Relaxed structures from a DFT study of one Ti atom on free-standing monolayer 1H-WSe2 with a vacancy of one W and all its six Se neighbours

They can include metastable forms and reference structures, such as a clean host or a free molecule. Learned potentials proposed many of the starting structures, and made any amorphous part.

A slab (Se48TiW26), relaxed in r2SCAN+rVV10:
75
Lattice="14.8463 8.5715 0 -14.8463 8.5715 0 0 0 17" pbc="T T F"
Se -1.594 4.62 6.736
Se 1.591 4.62 6.737
Se -4.937 4.733 6.691
Se 4.933 4.733 6.691
Se -8.284 4.782 6.744
Se 8.28 4.782 6.744
Se -10.052 7.641 6.736
Se -6.633 7.624 6.74
Se -3.289 7.589 6.74
Se -0.002 7.58 6.744
Se 3.285 7.589 6.74
Se 6.629 7.624 6.74
Se 10.048 7.641 6.736
Se -8.282 10.479 6.691
Se -4.93 10.503 6.74
Se -1.633 10.503 6.691
Se 1.63 10.503 6.691
Se 4.927 10.503 6.739
Se 8.278 10.479 6.691
Se -3.206 13.455 6.737
Se 3.202 13.455 6.737
Se -2.986 1.723 6.816
Se 2.982 1.723 6.817
Se -0.002 13.699 6.817
W -4.911 2.835 8.306
W 4.907 2.835 8.306
W -0.002 11.474 8.306
W -1.259 2.686 8.391
W 1.254 2.685 8.391
W -3.295 5.637 8.378
W -0.002 5.645 8.406
W 3.292 5.637 8.379
W -9.96 5.75 8.406
W -6.599 5.697 8.391
W 6.596 5.696 8.391
W 9.956 5.75 8.406
W -11.894 8.318 8.392
W 11.891 8.318 8.391
W -8.321 8.605 8.378
W -4.951 8.572 8.389
W -1.636 8.582 8.391
W 1.633 8.582 8.391
W 4.947 8.572 8.389
W 8.317 8.605 8.378
W -6.616 11.437 8.391
W 6.613 11.437 8.391
W -3.237 11.473 8.379
W 3.233 11.473 8.378
W -1.698 14.714 8.392
W 1.694 14.714 8.392
Ti -0.003 0.001 9.113
Se -1.627 4.565 10.027
Se 1.623 4.565 10.027
Se -4.919 4.685 10.025
Se 4.916 4.685 10.026
Se -6.64 7.63 10.034
Se -3.29 7.58 10.034
Se 3.287 7.58 10.034
Se 6.636 7.63 10.034
Se -10.083 7.697 10.028
Se 10.079 7.697 10.028
Se -8.332 10.488 10.025
Se -4.922 10.505 10.034
Se -1.6 10.542 10.026
Se 1.596 10.542 10.025
Se 4.918 10.506 10.034
Se 8.329 10.489 10.025
Se -3.142 13.454 10.027
Se 3.138 13.454 10.027
Se -8.282 4.781 10.05
Se 8.278 4.781 10.05
Se -0.002 7.583 10.05
Se -2.008 1.159 10.309
Se 2.003 1.158 10.309
Se -0.003 14.83 10.309

A slab (Se48TiW26, net moment 2 μB), relaxed in r2SCAN+rVV10:
75
Lattice="14.8463 8.5715 0 -14.8463 8.5715 0 0 0 17" pbc="T T F"
Se -8.179 4.722 6.849
Se 1.581 4.75 6.806
Se -1.571 4.795 6.761
Se 9.907 7.534 6.762
Se -9.97 7.577 6.81
Se -6.597 7.58 6.847
Se -3.279 7.645 6.844
Se 3.275 7.643 6.845
Se 6.585 7.588 6.844
Se 0.006 7.717 6.843
Se -4.982 10.485 6.845
Se 4.983 10.494 6.847
Se -6.68 13.278 6.843
Se -3.323 13.399 6.806
Se 3.3 13.417 6.809
Se -2.692 1.554 6.902
Se 2.833 1.649 6.883
Se -4.818 4.635 6.87
Se 4.84 4.659 6.86
Se -8.402 10.43 6.86
Se 8.423 10.426 6.87
Se -1.615 10.621 6.86
Se 1.612 10.632 6.86
Se -0.012 13.864 6.883
Ti -0.824 0.475 8.5
W -4.666 2.693 8.5
W 4.707 2.725 8.5
W 1.298 2.964 8.5
W -1.293 3.058 8.5
W -9.882 5.705 8.5
W -6.517 5.655 8.5
W -3.219 5.707 8.5
W 3.236 5.697 8.5
W 6.519 5.665 8.5
W 0.003 5.774 8.5
W -11.661 8.238 8.5
W 11.551 8.162 8.5
W -8.305 8.523 8.5
W 8.295 8.505 8.5
W -4.953 8.572 8.5
W 4.946 8.575 8.5
W -1.647 8.664 8.5
W 1.648 8.675 8.5
W -6.689 11.378 8.5
W 6.69 11.387 8.5
W -3.316 11.492 8.5
W 3.313 11.502 8.5
W -0.007 11.703 8.5
W -4.999 14.253 8.5
W -1.918 14.537 8.5
W 1.881 14.55 8.5
Se -2.692 1.554 10.098
Se 2.833 1.649 10.117
Se -4.818 4.635 10.13
Se 4.84 4.659 10.14
Se -8.402 10.43 10.14
Se 8.423 10.426 10.129
Se -1.615 10.621 10.14
Se 1.612 10.632 10.14
Se -0.012 13.864 10.117
Se -8.179 4.722 10.151
Se 1.581 4.75 10.194
Se -1.571 4.795 10.238
Se 9.907 7.534 10.239
Se -9.97 7.577 10.19
Se -6.597 7.58 10.153
Se -3.279 7.645 10.156
Se 3.274 7.643 10.155
Se 6.585 7.588 10.156
Se 0.006 7.717 10.157
Se -4.982 10.485 10.155
Se 4.983 10.494 10.153
Se -6.68 13.278 10.157
Se -3.323 13.399 10.194
Se 3.3 13.416 10.191

A slab (Se48TiW26), relaxed in r2SCAN+rVV10:
75
Lattice="14.8463 8.5715 0 -14.8463 8.5715 0 0 0 17" pbc="T T F"
Se -1.6 4.72 6.818
Se 1.56 4.79 6.76
Se -9.92 7.529 6.761
Se -6.602 7.588 6.846
Se -3.29 7.629 6.845
Se 3.27 7.633 6.846
Se 6.588 7.578 6.844
Se 9.978 7.604 6.83
Se -0.022 7.694 6.839
Se -4.99 10.489 6.844
Se 4.961 10.48 6.845
Se 6.652 13.278 6.839
Se -3.272 13.412 6.83
Se 3.287 13.399 6.818
Se 2.693 1.556 6.909
Se -2.919 1.699 6.878
Se 4.82 4.635 6.872
Se -4.875 4.674 6.853
Se 8.196 4.732 6.852
Se -8.423 10.429 6.872
Se 8.365 10.433 6.86
Se -1.629 10.6 6.86
Se 1.609 10.585 6.853
Se 0.012 13.766 6.878
Ti 0.8 0.465 8.503
W 4.665 2.694 8.5
W -4.757 2.754 8.5
W -1.295 2.916 8.5
W 1.293 3.057 8.5
W -6.549 5.663 8.5
W -3.264 5.687 8.5
W 3.214 5.695 8.5
W 6.521 5.658 8.501
W 9.901 5.717 8.5
W -0.022 5.76 8.5
W -11.554 8.164 8.5
W 11.688 8.333 8.5
W -8.309 8.508 8.5
W 8.285 8.522 8.5
W -4.957 8.571 8.5
W -1.66 8.648 8.5
W 1.629 8.641 8.5
W 4.944 8.566 8.5
W -6.686 11.391 8.501
W 6.659 11.383 8.5
W -3.324 11.487 8.5
W 3.293 11.474 8.5
W 0.005 11.647 8.5
W 4.977 14.245 8.5
W -1.786 14.529 8.5
W 1.876 14.564 8.5
Se 2.688 1.553 10.092
Se -2.918 1.699 10.122
Se 4.82 4.635 10.129
Se -4.875 4.674 10.148
Se 8.196 4.733 10.149
Se -8.423 10.429 10.129
Se 8.365 10.433 10.141
Se -1.629 10.6 10.141
Se 1.61 10.585 10.148
Se 0.012 13.766 10.122
Se -1.6 4.719 10.182
Se 1.56 4.79 10.24
Se -9.92 7.529 10.24
Se -6.602 7.588 10.154
Se -3.29 7.629 10.156
Se 3.27 7.633 10.155
Se 6.588 7.578 10.157
Se 9.978 7.605 10.171
Se -0.022 7.694 10.162
Se -4.99 10.489 10.157
Se 4.961 10.48 10.156
Se 6.652 13.278 10.162
Se -3.272 13.412 10.17
Se 3.287 13.399 10.182

A slab (Se48TiW26), relaxed in r2SCAN+rVV10:
75
Lattice="14.8463 8.5715 0 -14.8463 8.5715 0 0 0 17" pbc="T T F"
Se -4.942 4.749 6.647
Se 8.263 10.476 6.646
Se 2.985 1.751 6.682
Se -1.619 4.593 6.739
Se 1.555 4.667 6.693
Se 4.875 4.715 6.729
Se -8.282 4.782 6.679
Se 8.234 4.789 6.724
Se -6.648 7.639 6.699
Se -3.307 7.615 6.717
Se -0.031 7.617 6.724
Se 3.248 7.624 6.717
Se 6.599 7.627 6.717
Se -10.051 7.659 6.683
Se 10.06 7.676 6.739
Se -8.365 10.5 6.718
Se -4.979 10.517 6.717
Se 4.907 10.508 6.699
Se -1.646 10.563 6.729
Se 1.571 10.565 6.718
Se 3.188 13.446 6.683
Se -3.265 13.462 6.693
Se -0.024 13.682 6.682
Se -2.974 1.716 6.827
W 1.325 2.737 8.319
W -4.944 2.854 8.266
W -6.612 5.705 8.342
W -9.964 5.752 8.334
W -11.831 8.397 8.325
W -8.337 8.586 8.349
W 6.599 11.445 8.342
W 3.242 11.498 8.349
W -1.708 14.626 8.319
W 1.659 14.618 8.326
W -1.248 2.642 8.405
W 4.761 2.785 8.363
W -3.313 5.653 8.354
W -0.045 5.669 8.379
W 3.23 5.682 8.365
W 6.563 5.711 8.375
W 9.914 5.775 8.378
W 11.935 8.331 8.405
W -4.981 8.582 8.364
W -1.665 8.603 8.375
W 1.603 8.619 8.373
W 4.923 8.593 8.364
W 8.295 8.614 8.354
W -6.663 11.445 8.373
W -3.306 11.504 8.365
W -0.032 11.627 8.363
Ti -0.036 0.021 8.92
Se 2.884 1.685 10.026
Se -1.652 4.56 10.008
Se 1.568 4.623 9.995
Se -4.942 4.697 9.989
Se 4.866 4.71 10.012
Se -8.293 4.788 9.993
Se 8.236 4.79 10.032
Se -6.659 7.623 10.005
Se -3.319 7.598 10.015
Se -0.03 7.616 10.032
Se 3.256 7.622 10.02
Se 6.607 7.647 10.014
Se -10.071 7.653 9.981
Se 10.071 7.722 10.008
Se -8.374 10.478 10.013
Se -4.973 10.512 10.02
Se 4.915 10.526 10.004
Se 8.307 10.502 9.99
Se -1.646 10.573 10.012
Se 1.585 10.584 10.013
Se -3.22 13.473 9.995
Se 3.183 13.466 9.981
Se -0.017 13.802 10.026
Se -1.816 1.047 10.354

A slab (Se48TiW26), relaxed in r2SCAN+rVV10:
75
Lattice="14.8463 8.5715 0 -14.8463 8.5715 0 0 0 17" pbc="T T F"
Se 1.597 4.72 6.818
Se -1.562 4.79 6.76
Se 9.917 7.529 6.76
Se -9.98 7.604 6.83
Se -6.59 7.578 6.844
Se -3.272 7.633 6.846
Se 3.288 7.629 6.844
Se 6.6 7.588 6.846
Se 0.02 7.695 6.839
Se -4.963 10.481 6.845
Se 4.988 10.489 6.844
Se -6.654 13.278 6.839
Se -3.289 13.4 6.818
Se 3.27 13.412 6.83
Se -2.694 1.555 6.908
Se 2.916 1.699 6.878
Se -4.822 4.635 6.871
Se -8.197 4.732 6.852
Se 4.873 4.674 6.853
Se -8.367 10.433 6.86
Se 8.421 10.429 6.871
Se -1.612 10.586 6.853
Se 1.627 10.601 6.86
Se -0.014 13.767 6.878
Ti -0.803 0.463 8.499
W -4.667 2.695 8.5
W 4.755 2.754 8.5
W 1.293 2.915 8.5
W -1.295 3.057 8.5
W -9.902 5.717 8.5
W -6.523 5.658 8.5
W -3.216 5.694 8.5
W 3.261 5.687 8.5
W 6.547 5.663 8.5
W 0.02 5.761 8.5
W 11.552 8.164 8.5
W -11.689 8.333 8.5
W -8.287 8.522 8.5
W 8.307 8.509 8.5
W -4.946 8.566 8.5
W -1.631 8.641 8.5
W 1.658 8.649 8.5
W 4.955 8.571 8.5
W -6.661 11.383 8.5
W 6.684 11.391 8.5
W -3.295 11.475 8.5
W 3.322 11.487 8.5
W -0.008 11.647 8.5
W -4.979 14.245 8.5
W 1.785 14.528 8.5
W -1.878 14.565 8.5
Se -2.693 1.555 10.091
Se 2.917 1.7 10.122
Se -4.821 4.635 10.129
Se -8.197 4.732 10.149
Se 4.873 4.674 10.148
Se -8.367 10.433 10.141
Se 8.421 10.429 10.129
Se -1.612 10.586 10.148
Se 1.627 10.601 10.141
Se -0.014 13.767 10.122
Se 1.597 4.719 10.182
Se -1.562 4.789 10.24
Se 9.918 7.529 10.24
Se -9.98 7.604 10.171
Se -6.59 7.578 10.156
Se -3.272 7.632 10.154
Se 3.288 7.629 10.156
Se 6.6 7.588 10.154
Se 0.02 7.695 10.162
Se -4.963 10.481 10.156
Se 4.988 10.489 10.156
Se -6.654 13.278 10.162
Se -3.289 13.4 10.183
Se 3.27 13.412 10.171

A slab (Se48W26), relaxed in r2SCAN+rVV10:
74
Lattice="14.8463 8.5715 0 -14.8463 8.5715 0 0 0 17" pbc="T T F"
Se -1.616 4.7 6.787
Se -8.25 4.765 6.837
Se -4.954 4.777 6.782
Se 1.535 4.762 6.805
Se -9.99 7.6 6.8
Se 9.968 7.624 6.787
Se -6.656 7.656 6.847
Se 4.89 10.511 6.847
Se 8.233 10.476 6.782
Se -3.355 13.436 6.805
Se 3.271 13.426 6.8
Se 2.884 1.693 6.918
Se 4.823 4.704 6.869
Se 8.167 4.773 6.861
Se -3.32 7.647 6.856
Se 3.23 7.643 6.86
Se 6.565 7.626 6.857
Se -0.048 7.686 6.861
Se -8.399 10.485 6.864
Se -5.003 10.527 6.86
Se -1.66 10.616 6.868
Se 1.568 10.605 6.864
Se -0.023 13.802 6.917
Se -3.107 1.796 7.063
W -4.973 2.873 8.381
W 4.75 2.788 8.512
W -1.294 2.946 8.489
W 1.275 2.994 8.492
W -9.915 5.726 8.505
W -6.595 5.726 8.49
W -3.298 5.668 8.479
W -0.063 5.738 8.519
W 3.188 5.703 8.513
W 6.506 5.709 8.513
W 9.847 5.76 8.519
W -11.63 8.239 8.51
W 11.65 8.221 8.489
W -8.351 8.574 8.51
W -4.992 8.603 8.506
W 4.902 8.596 8.507
W 8.29 8.596 8.478
W -1.689 8.657 8.513
W 1.595 8.655 8.518
W -6.696 11.437 8.518
W 6.592 11.423 8.49
W -3.343 11.534 8.512
W 3.248 11.519 8.51
W -0.037 11.638 8.512
W -1.953 14.544 8.492
W 1.897 14.527 8.51
Se -0.742 0.431 8.776
Se 2.875 1.699 10.097
Se -4.926 4.701 10.119
Se -3.329 7.616 10.144
Se 6.588 7.649 10.144
Se 8.314 10.49 10.119
Se -0.033 13.807 10.097
Se -1.666 4.647 10.204
Se 1.53 4.74 10.211
Se 4.823 4.706 10.159
Se -8.236 4.757 10.152
Se 8.165 4.78 10.175
Se -9.988 7.595 10.218
Se -6.648 7.635 10.158
Se 3.237 7.644 10.167
Se -0.055 7.685 10.174
Se 9.991 7.693 10.204
Se -8.402 10.479 10.164
Se -4.999 10.52 10.167
Se 4.911 10.515 10.158
Se -1.663 10.615 10.159
Se 1.572 10.611 10.164
Se 3.276 13.427 10.218
Se -3.338 13.451 10.21
